Relaxed point defects in Ge2Ti3Os5 (R-3m)

Each is one defect in a periodic cell, named by the atoms that it adds and removes. Nearby atoms may have rearranged, and its site needn't be the most stable one. Unless it was free, the lattice is the bulk crystal's, which may come from another functional.

One interstitial O atom (Ge16OOs40Ti24), relaxed in r2SCAN with the lattice free:
81
Lattice="-4.2913 -7.4328 0 -4.3672 7.4766 0.0246 0.1509 -19.9079 -17.7719" pbc="T T T"
Ge -2.004 -23.612 -17.763
Ge -4.189 -19.874 -17.753
Ge 0.141 -19.897 -17.763
Ge -2.044 -16.157 -17.757
Os -4.157 -24.848 -16.887
Os -6.34 -21.108 -16.874
Os -2.014 -21.13 -16.89
Os -4.195 -17.394 -16.874
Ti -4.17 -22.364 -16.004
Ti -6.353 -18.624 -15.985
Ti -2.023 -18.645 -16.004
Ti -4.205 -14.909 -15.994
Os -4.18 -19.879 -15.119
Os -2.031 -16.165 -15.125
Os -6.365 -16.141 -15.107
Os -4.219 -12.423 -15.107
Ge -4.187 -17.397 -14.233
Ge -6.375 -13.657 -14.237
Ge -2.042 -13.681 -14.233
Ge -4.226 -9.942 -14.216
Os -6.341 -18.631 -13.329
Os -8.527 -14.893 -13.316
Os -4.194 -14.916 -13.346
Os -6.381 -11.175 -13.316
Ti -4.178 -19.88 -12.506
Ti -2.021 -16.17 -12.505
Ti -6.354 -16.149 -12.49
Ti -4.206 -12.429 -12.49
Os -4.185 -17.407 -11.586
Os -6.366 -13.662 -11.606
Os -2.032 -13.678 -11.586
Os -4.201 -9.957 -11.578
Ti -4.16 -14.935 -10.7
Ti -6.364 -11.167 -10.647
Ti -2.072 -11.186 -10.645
Ti -4.234 -7.478 -10.647
Os -4.223 -12.456 -9.798
Os -6.313 -8.737 -9.84
Os -2.048 -8.687 -9.798
Os -4.281 -4.955 -9.803
Ge -6.465 -13.605 -9.087
Ge -8.552 -9.973 -8.907
Ge -4.217 -9.947 -8.876
Ge -6.362 -6.18 -8.907
Os -3.948 -15.058 -8.208
Os -6.396 -11.22 -7.956
Os -2.112 -11.163 -7.967
Os -4.204 -7.424 -7.956
Ti -4.277 -12.496 -7.1
Ti -6.352 -8.715 -7.133
Ti -2.039 -8.621 -7.1
Ti -4.304 -4.942 -7.086
O -0.856 -6.932 -6.838
Os -4.238 -9.935 -6.212
Os -6.429 -6.202 -6.212
Os -4.275 -2.471 -6.212
Os -2.359 -6.065 -5.961
Ti -6.478 -3.687 -5.266
Ti -4.323 -7.438 -5.239
Ti -2.152 -3.678 -5.239
Ti -4.289 0.005 -5.222
Os -2.135 -8.676 -4.415
Os 0.014 -4.953 -4.415
Os -4.387 -4.894 -4.362
Os -2.165 -1.222 -4.413
Ge -4.286 -9.908 -3.531
Ge -6.476 -6.157 -3.516
Ge -2.167 -6.176 -3.453
Ge -4.338 -2.453 -3.516
Os -4.312 -7.425 -2.621
Os -6.509 -3.669 -2.609
Os -2.158 -3.693 -2.621
Os -4.336 0.032 -2.624
Ti -4.328 -4.928 -1.743
Ti -6.502 -1.198 -1.731
Ti -2.173 -1.217 -1.746
Ti -4.354 2.523 -1.731
Os -4.331 -2.447 -0.86
Os -2.187 1.267 -0.86
Os -6.515 1.29 -0.837
Os -4.372 5.008 -0.843
